Relaxed structures from a DFT study of interstitial Zn in Si (Fd-3m)

They can include metastable forms, forms that only their symmetry keeps from distorting, and reference structures, such as a clean host or a free molecule. Many lattices were held, and may come from another functional. Learned potentials proposed many of the starting structures, and made any amorphous part.

A supercell with the defect (216 Si and 1 Zn atoms), relaxed in r2SCAN:
217
Lattice="16.3327 0 0 0 0 16.3327 0 -16.3327 0" pbc="T T T"
Si 6.124 -15.652 0.682
Si 0.695 -15.649 0.69
Si 11.51 -15.594 0.739
Si 3.404 -12.928 0.682
Si 8.823 -12.907 0.68
Si 14.294 -12.916 0.69
Si 0.683 -10.207 0.682
Si 6.119 -10.203 0.682
Si 11.568 -10.207 0.682
Si 3.408 -7.492 0.682
Si 8.845 -7.486 0.681
Si 14.292 -7.487 0.682
Si 0.704 -4.788 0.68
Si 6.124 -4.766 0.68
Si 11.564 -4.775 0.686
Si 14.351 -2.101 0.74
Si 3.404 -2.043 0.682
Si 8.836 -2.047 0.685
Si 4.763 -14.29 2.043
Si 15.652 -14.291 2.044
Si 2.042 -11.569 2.042
Si 7.474 -11.557 2.045
Si 12.928 -11.562 2.047
Si 4.765 -8.846 2.042
Si 10.208 -8.844 2.042
Si 15.653 -8.848 2.043
Si 2.053 -6.137 2.045
Si 7.487 -6.124 2.041
Si 12.933 -6.127 2.044
Si 4.766 -3.403 2.042
Si 10.209 -3.401 2.04
Si 2.048 -0.682 2.047
Si 7.483 -0.678 2.044
Si 10.149 -14.222 2.1
Si 15.723 -3.462 2.101
Si 12.933 -0.678 2.071
Si 3.405 -15.653 3.407
Si 8.828 -15.653 3.421
Si 14.297 -15.647 3.42
Si 0.68 -12.93 3.404
Si 6.122 -12.929 3.405
Si 11.569 -12.907 3.426
Si 3.403 -10.208 3.403
Si 8.845 -10.205 3.404
Si 14.291 -10.206 3.407
Si 0.682 -7.489 3.405
Si 6.125 -7.485 3.403
Si 11.569 -7.486 3.405
Si 3.405 -4.765 3.404
Si 8.847 -4.763 3.402
Si 14.291 -4.782 3.421
Si 0.704 -2.041 3.427
Si 6.124 -2.042 3.405
Si 11.564 -2.047 3.414
Si 2.042 -14.291 4.764
Si 7.476 -14.289 4.773
Si 12.928 -14.286 4.77
Si 4.762 -11.568 4.764
Si 10.204 -11.558 4.775
Si 15.652 -11.569 4.764
Si 2.043 -8.848 4.764
Si 7.486 -8.845 4.764
Si 12.93 -8.846 4.766
Si 4.766 -6.125 4.764
Si 10.209 -6.124 4.763
Si 15.655 -6.135 4.774
Si 2.053 -3.406 4.776
Si 7.487 -3.402 4.763
Si 12.933 -3.405 4.766
Si 4.765 -0.68 4.766
Si 10.206 -0.678 4.766
Si 15.658 -0.683 4.77
Si 0.684 -15.653 6.127
Si 6.12 -15.653 6.13
Si 11.568 -15.652 6.126
Si 3.402 -12.93 6.125
Si 8.845 -12.929 6.128
Si 14.29 -12.927 6.127
Si 0.681 -10.209 6.125
Si 6.125 -10.208 6.125
Si 11.567 -10.203 6.13
Si 3.403 -7.486 6.125
Si 8.847 -7.485 6.124
Si 14.29 -7.491 6.13
Si 0.682 -4.766 6.128
Si 6.125 -4.764 6.124
Si 11.569 -4.766 6.125
Si 3.408 -2.043 6.13
Si 8.845 -2.042 6.125
Si 14.292 -2.043 6.126
Si 4.763 -14.289 7.486
Si 10.207 -14.29 7.486
Si 15.653 -14.29 7.484
Si 2.042 -11.569 7.485
Si 7.485 -11.568 7.487
Si 12.93 -11.566 7.486
Si 4.764 -8.846 7.485
Si 10.208 -8.846 7.485
Si 15.654 -8.847 7.486
Si 2.043 -6.125 7.487
Si 7.486 -6.125 7.484
Si 12.93 -6.128 7.485
Si 4.765 -3.403 7.485
Si 10.208 -3.403 7.483
Si 15.653 -3.404 7.486
Si 2.045 -0.68 7.485
Si 7.483 -0.68 7.485
Si 12.93 -0.681 7.485
Si 3.407 -15.654 8.843
Si 8.842 -15.653 8.845
Si 14.291 -15.653 8.845
Si 0.681 -12.93 8.845
Si 6.125 -12.93 8.848
Si 11.567 -12.928 8.845
Si 3.403 -10.208 8.847
Si 8.846 -10.208 8.847
Si 14.29 -10.204 8.843
Si 0.681 -7.486 8.848
Si 6.125 -7.486 8.847
Si 11.567 -7.492 8.841
Si 3.403 -4.764 8.847
Si 8.845 -4.765 8.844
Si 14.291 -4.768 8.845
Si 0.683 -2.043 8.845
Si 6.119 -2.043 8.841
Si 11.568 -2.043 8.846
Si 2.051 -14.289 10.199
Si 7.486 -14.291 10.208
Si 12.931 -14.289 10.202
Si 4.765 -11.568 10.207
Si 10.208 -11.569 10.207
Si 15.654 -11.56 10.199
Si 2.042 -8.846 10.207
Si 7.485 -8.848 10.207
Si 12.93 -8.847 10.205
Si 4.762 -6.125 10.207
Si 10.205 -6.137 10.196
Si 15.652 -6.125 10.208
Si 2.042 -3.403 10.207
Si 7.474 -3.406 10.196
Si 12.928 -3.408 10.201
Si 4.764 -0.68 10.205
Si 10.203 -0.682 10.201
Si 15.654 -0.68 10.202
Si 11.569 -4.788 11.545
Si 8.823 -2.041 11.545
Si 0.697 -15.658 11.552
Si 6.123 -15.653 11.566
Si 11.559 -15.649 11.555
Si 3.404 -12.93 11.569
Si 8.846 -12.93 11.569
Si 14.286 -12.914 11.552
Si 0.681 -10.206 11.569
Si 6.124 -10.209 11.569
Si 11.567 -10.207 11.567
Si 3.402 -7.486 11.569
Si 8.845 -7.489 11.568
Si 14.29 -7.488 11.566
Si 0.68 -4.765 11.569
Si 6.122 -4.766 11.568
Si 14.294 -2.051 11.555
Si 3.404 -2.043 11.567
Si 4.765 -14.29 12.929
Si 10.206 -14.291 12.93
Si 15.702 -14.242 12.88
Si 2.051 -11.56 12.928
Si 7.486 -11.569 12.93
Si 12.931 -11.564 12.928
Si 4.763 -8.847 12.928
Si 10.206 -8.848 12.929
Si 15.653 -8.845 12.929
Si 2.042 -6.124 12.93
Si 7.476 -6.135 12.927
Si 12.928 -6.131 12.925
Si 10.149 -3.462 12.859
Si 4.763 -3.404 12.929
Si 15.652 -3.405 12.93
Si 2.047 -0.68 12.928
Si 7.48 -0.683 12.925
Si 12.926 -0.684 12.894
Si 14.339 -15.604 14.243
Si 11.509 -2.101 14.232
Si 3.404 -15.652 14.291
Si 8.83 -15.647 14.286
Si 0.697 -12.914 14.296
Si 6.123 -12.927 14.292
Si 11.559 -12.916 14.288
Si 3.406 -10.204 14.293
Si 8.842 -10.206 14.292
Si 14.291 -10.206 14.291
Si 0.684 -7.488 14.292
Si 6.12 -7.491 14.292
Si 11.567 -7.487 14.291
Si 3.405 -4.768 14.291
Si 8.828 -4.782 14.291
Si 14.297 -4.781 14.286
Si 0.695 -2.051 14.288
Si 6.124 -2.043 14.29
Si 10.205 -6.127 15.649
Si 7.483 -3.405 15.649
Si 12.933 -3.432 15.649
Si 10.179 -0.678 15.649
Si 2.047 -14.289 15.652
Si 7.48 -14.286 15.655
Si 12.926 -14.255 15.656
Si 4.764 -11.566 15.652
Si 10.203 -11.562 15.654
Si 15.654 -11.564 15.651
Si 2.045 -8.847 15.652
Si 7.483 -8.846 15.652
Si 12.93 -8.846 15.653
Si 4.765 -6.127 15.652
Si 15.658 -6.131 15.655
Si 2.048 -3.408 15.654
Si 4.765 -0.681 15.652
Zn 12.92 -0.693 15.662
Si 15.688 -0.684 15.656
